Relaxed structures from a DFT study of randomly placed Si vacancies in TaSi2 (P6222); 12.2 per 100 lattice sites, or 18% of the Si sites

They can include metastable forms, forms that only their symmetry keeps from distorting, and reference structures, such as a clean host or a free molecule. Many lattices were held, and may come from another functional. Learned potentials proposed many of the starting structures, and made any amorphous part.

A periodic cell (103 Si and 63 Ta atoms), relaxed in PBEsol with the lattice free:
166
Lattice="-11.8066 4.0486 0.0104 2.3678 4.0336 -13.0204 -7.1038 -12.2193 -6.5482" pbc="T T T"
Ta -10.668 -6.101 -18.491
Si -8.341 -4.724 -18.493
Ta -5.943 -6.141 -18.396
Si -13.04 -4.805 -18.326
Si -15.386 -3.541 -18.265
Ta -7.12 -8.14 -16.333
Si -9.455 -6.88 -16.332
Si -4.718 -6.892 -16.254
Ta -9.49 -4.056 -16.273
Ta -4.727 -4.123 -16.283
Si -7.192 -2.722 -16.297
Si -2.36 -2.748 -16.308
Si -14.123 -1.357 -16.296
Si -4.677 -1.311 -16.273
Ta -11.836 -0.055 -16.345
Si -11.779 -5.423 -16.234
Si -7.175 -5.332 -16.231
Ta -13.969 -3.992 -16.126
Si -10.645 -7.533 -14.19
Si -15.327 -4.805 -14.16
Ta -5.948 -2.075 -14.172
Si -13.039 -0.766 -14.165
Si -8.342 -0.82 -14.17
Si -10.552 0.562 -14.18
Ta -8.218 1.997 -14.161
Si -8.318 -8.824 -14.112
Si -5.886 -7.556 -14.135
Ta -8.291 -6.198 -14.105
Ta -3.587 -6.077 -14.134
Si -10.573 -4.76 -14.094
Si -5.994 -4.756 -14.107
Si -3.513 -3.291 -14.141
Ta -10.699 -2.103 -14.08
Si -5.784 0.627 -14.127
Si -1.21 0.655 -14.137
Ta -12.939 1.963 -14.112
Ta -3.508 2.047 -14.125
Ta 1.157 1.967 -14.111
Si -10.676 3.371 -14.096
Si -5.923 3.462 -14.122
Si -8.22 4.797 -14.078
Ta -12.948 -6.135 -14.015
Si -15.208 -3.579 -12.103
Si -5.814 -0.683 -12.053
Ta -10.469 -6.305 -12.011
Ta -15.376 -6.201 -11.991
Si -3.476 -4.742 -11.973
Si -10.679 -3.58 -11.964
Si -5.954 -3.463 -12.003
Ta -8.297 -2.179 -12.011
Ta -12.953 -2.121 -12.018
Si -1.146 -0.698 -11.958
Si -8.303 0.556 -11.978
Ta -10.634 1.933 -11.956
Si 1.202 3.337 -11.954
Si -3.478 3.449 -11.954
Si -1.234 4.685 -12.028
Si -5.928 -8.783 -11.94
Ta -5.771 -6.175 -11.939
Si -8.125 -4.932 -11.89
Ta -3.559 -2.043 -11.901
Si -10.579 -0.703 -11.903
Si -13.052 0.565 -11.933
Si -3.601 0.597 -11.92
Ta -5.898 2.033 -11.94
Ta -1.197 1.998 -11.925
Si -8.245 3.319 -11.912
Si -10.672 4.663 -11.902
Si -5.995 4.697 -11.871
Ta -8.295 6.063 -11.851
Si -12.834 -5.795 -11.31
Ta -11.893 -8.057 -9.939
Si -14.216 -1.432 -9.868
Ta -6.989 -0.145 -9.853
Ta -7.348 -8.264 -9.844
Si -14.313 -6.882 -9.77
Si -7.008 -5.572 -9.776
Ta -14.279 -4.153 -9.796
Ta -9.398 -4.123 -9.804
Ta -4.711 -4.103 -9.825
Si -11.876 -2.903 -9.814
Si -7.039 -2.823 -9.827
Si -9.425 -1.367 -9.84
Ta -2.277 0.014 -9.75
Si -4.685 1.285 -9.78
Si 0.086 1.341 -9.768
Si -2.33 2.757 -9.763
Si -7.146 -10.899 -9.69
Si -9.548 -6.806 -9.702
Si -2.383 -2.738 -9.74
Ta -11.887 -0.122 -9.732
Si -7.22 2.57 -9.723
Si -11.695 2.655 -9.74
Ta -4.757 4.022 -9.735
Ta -9.423 4.053 -9.735
Si -7.118 5.405 -9.641
Si -5.872 -7.637 -7.785
Ta -12.951 -6.04 -7.816
Ta -10.62 -10.126 -7.677
Si -13.03 -8.741 -7.708
Si -10.678 -7.492 -7.689
Ta -3.61 -6.196 -7.705
Si -5.942 -4.756 -7.663
Si -10.722 -4.75 -7.69
Si -12.987 -3.396 -7.674
Si -3.51 -3.404 -7.65
Ta -10.609 -2.085 -7.674
Ta -5.905 -2.001 -7.652
Si -8.341 -0.608 -7.73
Si -5.839 0.737 -7.679
Ta -8.295 -6.114 -7.579
Si -15.449 -4.876 -7.624
Si -8.209 -3.434 -7.642
Si -3.603 -0.639 -7.634
Si -1.067 0.636 -7.564
Ta -12.961 2.032 -7.572
Ta -3.494 2.031 -7.608
Si -8.161 4.66 -7.574
Si -8.315 -8.825 -7.547
Ta -17.727 -6.268 -7.487
Si -10.615 0.621 -7.549
Si -10.586 3.355 -7.547
Ta -10.559 6.053 -7.545
Ta -8.243 1.968 -7.394
Si -3.5 -4.749 -5.553
Ta -15.375 -6.192 -5.454
Ta -10.631 -6.11 -5.486
Ta -5.929 -6.137 -5.51
Si -12.989 -4.896 -5.509
Si -15.439 -3.499 -5.514
Si -10.719 -3.482 -5.458
Si -5.964 -3.392 -5.503
Ta -8.263 -2.001 -5.502
Ta -3.567 -2.025 -5.456
Si -10.689 -0.705 -5.483
Si -5.92 -0.536 -5.502
Ta -5.897 2.132 -5.472
Si -5.86 -8.813 -5.442
Si -8.355 -7.489 -5.411
Si -8.212 -4.699 -5.428
Ta -13.046 -2.109 -5.448
Si -1.123 -0.668 -5.37
Si -13.035 0.595 -5.44
Si -3.584 0.736 -5.439
Ta -10.636 2.014 -5.367
Ta -1.16 2.021 -5.391
Si -10.62 4.688 -5.343
Ta -4.712 -4.041 -3.362
Ta -7.135 0.124 -3.352
Ta -9.413 -4.015 -3.278
Si -11.806 -2.789 -3.298
Si -7.058 -2.75 -3.277
Si -2.376 -2.707 -3.271
Si -14.171 -1.298 -3.278
Si -9.423 -1.228 -3.334
Si -4.758 -1.218 -3.297
Si -4.679 1.432 -3.301
Ta -11.803 0.023 -3.244
Ta -2.395 0.05 -3.245
Si -9.48 1.469 -3.154
Si -11.794 2.829 -3.179
Si -7.121 2.812 -3.233
Ta -9.502 4.162 -3.113
Si -5.805 0.683 -1.145
Si -1.27 0.62 -1.01
Ta -8.247 2.117 -0.984

A periodic cell (103 Si and 63 Ta atoms), relaxed in PBEsol with the lattice free:
166
Lattice="-2.3122 4.0502 12.9643 11.7822 -4.104 6.5397 7.0628 12.2696 -0.0147" pbc="T T T"
Ta 3.537 2.024 1.119
Si 3.547 4.73 1.119
Ta 5.952 6.097 1.129
Si 5.864 8.803 1.091
Si 7.019 2.649 3.245
Si 4.632 -1.371 3.257
Ta 2.259 -0.007 3.32
Si 4.673 1.235 3.314
Si 2.32 2.735 3.286
Ta 4.713 4.003 3.306
Ta 9.326 4.009 3.306
Si 2.336 5.345 3.279
Si 4.746 6.761 3.307
Ta 7.041 8.117 3.282
Ta 11.744 8.079 3.273
Si 9.281 9.529 3.325
Si 4.714 9.553 3.262
Si -0.229 1.435 3.376
Si 7.054 5.319 3.442
Si 9.36 6.796 3.371
Si 5.769 -0.687 5.346
Ta 8.247 -2.132 5.37
Ta 10.57 2.035 5.431
Si 12.864 3.38 5.405
Si 10.535 4.69 5.44
Ta 12.94 6.119 5.436
Si 15.283 7.469 5.375
Si 3.58 8.848 5.398
Si 13.023 8.781 5.391
Ta 5.873 10.252 5.412
Si 5.781 12.904 5.359
Si 10.432 -0.694 5.457
Si 3.571 0.645 5.508
Ta 1.155 2.027 5.475
Ta 5.91 1.984 5.494
Si 3.55 3.467 5.484
Si 1.19 4.679 5.457
Ta 3.474 6.145 5.45
Si 5.851 7.428 5.505
Si 10.5 7.509 5.504
Si 8.237 8.784 5.491
Ta 10.588 10.19 5.495
Si 8.164 11.549 5.517
Ta 8.224 6.132 5.667
Si 7.582 0.07 6.671
Ta 8.33 2.349 7.521
Si 15.351 8.868 7.539
Ta 13.036 10.23 7.518
Ta 3.461 10.27 7.52
Ta 5.971 14.252 7.523
Ta 10.721 -2.132 7.585
Si 13.022 -0.744 7.647
Si 10.516 0.595 7.58
Ta 12.988 2.012 7.634
Ta 3.602 2.075 7.647
Si 15.421 3.408 7.647
Si 5.942 3.523 7.583
Si 10.733 3.461 7.579
Si 13.014 4.747 7.625
Si 3.562 4.762 7.643
Ta 1.21 6.121 7.589
Ta 10.711 6.086 7.58
Ta 15.374 6.151 7.604
Si 13.092 7.533 7.647
Si 17.792 7.451 7.582
Si 3.653 7.554 7.61
Si 5.898 8.974 7.604
Si 10.782 11.621 7.646
Si 8.307 12.863 7.62
Si 1.301 3.392 7.671
Ta 5.984 6.182 7.738
Si 10.693 8.753 7.742
Ta 8.376 10.164 7.676
Si 8.442 6.434 8.805
Ta 6.962 0.298 9.298
Si 14.492 9.955 9.564
Si 9.396 1.388 9.654
Si 7.088 2.963 9.706
Ta -0.056 4 9.748
Ta 9.49 4.166 9.714
Ta 16.374 8.116 9.742
Si 4.677 9.535 9.715
Ta 4.775 12.192 9.696
Si 7.143 13.589 9.729
Ta 11.749 -0.001 9.791
Si 4.577 1.268 9.834
Si 11.797 2.828 9.78
Ta 14.17 4.007 9.809
Ta 4.73 4.073 9.805
Si 2.311 5.25 9.769
Si 11.935 5.537 9.789
Si 4.729 6.827 9.826
Ta 2.368 8.092 9.759
Ta 7.026 8.346 9.824
Si 9.498 9.328 9.801
Si 11.952 11.011 9.773
Ta 9.408 12.018 9.778
Ta 12.299 8.345 10.006
Si 8.168 0.633 11.637
Ta 8.296 6.135 11.708
Si 5.999 12.896 11.839
Si 10.383 -0.758 11.906
Ta 5.915 2.023 11.856
Ta 10.568 2.017 11.89
Si 8.212 3.47 11.851
Si 1.121 4.635 11.922
Si 10.668 4.746 11.897
Ta 3.468 6.093 11.924
Si 5.903 7.386 11.89
Si 10.615 7.42 11.862
Si 1.189 7.509 11.933
Si 15.134 7.577 11.925
Si 8.386 8.774 11.948
Ta 10.771 10.087 11.917
Ta 5.986 10.184 11.891
Si 3.553 11.432 11.864
Si 10.684 12.836 11.918
Ta 8.333 14.228 11.904
Si 12.901 3.445 11.981
Si 3.587 3.453 11.978
Ta 12.948 6.121 12.046
Ta 15.081 10.318 11.97
Si 8.233 11.505 11.969
Ta 8.302 2 13.963
Si 8.224 4.729 13.985
Ta 5.907 6.008 13.991
Si 5.871 8.738 14.029
Si 15.476 8.849 14.027
Ta 12.91 9.733 13.98
Ta 5.939 14.237 14.028
Si 10.59 0.55 14.052
Ta 3.528 1.981 14.08
Si 5.934 3.258 14.071
Si 1.15 3.387 14.074
Si 10.681 3.379 14.078
Si 3.539 4.676 14.09
Ta 10.615 6.063 14.1
Si 8.302 7.397 14.072
Si 3.602 7.483 14.08
Si 10.513 8.645 14.1
Ta 8.278 10.136 14.149
Si 10.792 11.512 14.066
Si 6 11.571 14.078
Si 8.233 12.841 14.08
Si 12.928 4.782 14.193
Si 14.203 9.352 16.145
Si 11.853 10.824 16.14
Si 16.439 10.9 16.129
Ta 14.152 12.146 16.129
Si 11.829 13.436 16.143
Si 9.43 1.162 16.203
Si 7.073 2.664 16.168
Ta 4.768 3.992 16.238
Ta 9.413 3.954 16.24
Si 7.149 5.39 16.168
Ta 11.845 8.087 16.227
Si 11.793 2.712 16.302
Si 11.704 5.383 16.298
Si 14.173 6.707 16.328
Si 9.44 9.289 16.282
Si 8.336 0.526 18.373
Ta 10.567 1.994 18.42
Si 10.62 4.66 18.425
Si 13.067 8.754 18.417
Ta 15.393 10.083 18.358
Ta 12.946 6.072 18.464

A periodic cell (103 Si and 63 Ta atoms), relaxed in PBEsol with the lattice free:
166
Lattice="-4.695 -0.0036 12.962 11.8787 -4.059 6.5339 7.1075 12.1528 0.0203" pbc="T T T"
Si 1.246 0.669 1.073
Si 3.519 4.688 1.142
Ta 5.903 6.085 1.12
Si 5.925 8.719 1.079
Si 0.129 1.265 3.238
Si 4.82 -1.305 3.289
Ta 2.443 -0.071 3.251
Ta 7.198 -0.025 3.327
Si 4.758 1.353 3.258
Si 7.16 2.772 3.291
Ta 4.75 4.046 3.281
Ta 9.537 4.027 3.321
Si 7.109 5.33 3.271
Si 9.56 6.728 3.291
Ta 7.167 8.075 3.278
Si 9.52 9.326 3.3
Si 4.852 9.432 3.288
Si 7.19 10.836 3.261
Si 2.456 5.545 3.369
Si 4.769 6.842 3.399
Si 1.192 -0.677 5.418
Si 5.946 -0.701 5.444
Si -1.114 0.581 5.421
Si 3.64 0.676 5.391
Ta 5.999 1.987 5.445
Ta 1.241 2.094 5.408
Si 5.982 4.771 5.431
Ta 13.11 6.003 5.444
Si 10.719 7.232 5.44
Si 15.368 7.34 5.439
Ta 6.012 10.086 5.434
Ta 10.717 10.056 5.442
Ta 8.365 -2.064 5.471
Si 10.697 -0.613 5.478
Si 8.434 0.649 5.548
Si 8.353 3.347 5.507
Si 3.579 3.555 5.509
Si 1.325 4.922 5.491
Ta 8.374 5.985 5.45
Si 8.319 8.646 5.474
Si 13.149 8.604 5.461
Ta 10.712 2.051 5.586
Ta 3.643 6.204 5.638
Ta 3.721 9.997 7.372
Si 13.045 -0.553 7.505
Ta -1.094 2.029 7.549
Si 1.321 3.531 7.546
Ta 6.012 -2.083 7.611
Ta 10.766 -2.105 7.608
Si 3.684 -0.685 7.577
Si 8.481 -0.656 7.643
Si 5.913 0.611 7.619
Si 1.223 0.672 7.553
Ta 3.609 1.992 7.591
Si 5.904 3.441 7.551
Si 8.231 4.611 7.641
Ta 10.626 5.839 7.588
Ta 5.993 6.057 7.616
Si 8.406 7.385 7.606
Si 17.95 7.422 7.602
Si 10.807 8.563 7.563
Si 5.929 8.706 7.601
Si 15.443 8.67 7.628
Ta 8.406 10.09 7.604
Si 6.054 11.467 7.585
Ta 8.223 2.024 7.749
Ta 13.149 2.122 7.697
Si 15.489 3.414 7.732
Ta 15.574 6.066 7.702
Si 13.082 5.987 8.172
Si 10.704 1.854 8.672
Si 11.91 3.977 9.282
Si 4.642 6.844 9.647
Si 4.717 9.448 9.648
Si 7.196 -2.902 9.746
Si 9.654 -1.237 9.739
Ta -2.238 -0.014 9.74
Ta 2.455 0.012 9.737
Si 0.075 1.311 9.74
Si 2.419 2.832 9.696
Ta 0.028 4.089 9.678
Ta 4.688 4.146 9.717
Si 2.285 5.542 9.694
Ta 2.349 8.264 9.656
Si 9.604 9.305 9.747
Si 4.804 -1.34 9.758
Ta 7.144 -0.106 9.756
Si 4.882 1.364 9.77
Ta 9.451 3.986 9.799
Si 7.118 5.349 9.755
Si 9.617 6.681 9.774
Ta 11.921 7.975 9.777
Ta 16.72 8.049 9.787
Ta 7.172 8.065 9.759
Si 7.214 10.848 9.755
Ta 12.15 -0.101 9.85
Ta 14.351 4.215 9.915
Ta 10.682 1.948 11.552
Si 1.209 7.417 11.809
Ta 3.656 -2.138 11.91
Ta 8.41 -2.105 11.877
Si 1.298 -0.675 11.947
Si 5.933 -0.744 11.947
Si 10.701 -0.666 11.888
Si -1.06 0.646 11.913
Si 3.727 0.589 11.946
Si 8.415 0.643 11.851
Ta 1.251 2.035 11.898
Ta 6.082 1.992 11.936
Si -1.141 3.41 11.896
Si 3.541 3.373 11.944
Si 6.02 4.645 11.899
Si 1.252 4.733 11.87
Ta 11.542 4.844 11.874
Ta 3.623 6.045 11.911
Ta 8.293 6.062 11.862
Si 5.876 7.426 11.865
Si 13.15 8.615 11.906
Si 3.63 8.74 11.863
Si 8.434 8.721 11.906
Ta 5.986 10.102 11.879
Si 3.541 11.458 11.86
Si 10.656 7.32 12.003
Si 8.754 3.62 12.243
Si 14.001 4.239 12.497
Si 10.556 3.393 13.858
Si 8.416 -0.716 14.037
Si 10.711 0.749 13.999
Si 8.334 7.402 14.027
Si 8.342 -3.614 14.071
Ta 6.047 -2.173 14.055
Si -0.992 -0.664 14.054
Si 5.864 0.521 14.099
Si 1.319 0.689 14.107
Ta 8.306 1.909 14.1
Ta -1.1 2.04 14.057
Ta 3.671 1.99 14.113
Ta 12.894 2.411 14.085
Si 6.093 3.368 14.145
Si 3.542 4.642 14.107
Ta 5.964 6.04 14.052
Si 3.676 7.417 14.084
Si 5.96 8.714 14.061
Ta 3.667 10.097 14.072
Ta 8.391 10.053 14.13
Si 10.788 8.667 14.152
Si 12.953 5.507 14.265
Ta 10.415 5.967 14.304
Si 8.023 5.628 15.777
Si 7.202 -2.923 16.196
Si 4.861 -1.358 16.22
Si 9.58 -1.306 16.235
Ta 7.238 -0.03 16.242
Si 9.608 1.3 16.245
Ta 12.021 7.755 16.223
Si 4.879 1.26 16.297
Ta 9.852 3.945 16.303
Ta 7.179 8.082 16.251
Si 9.637 9.298 16.281
Si 7.346 2.862 16.372
Si 6.075 -3.452 18.331
Ta 8.386 -2.043 18.37
Si 8.391 0.812 18.429
Ta 13.111 6.02 18.359
Ta 10.722 2.043 18.47
Si 10.685 4.68 18.568
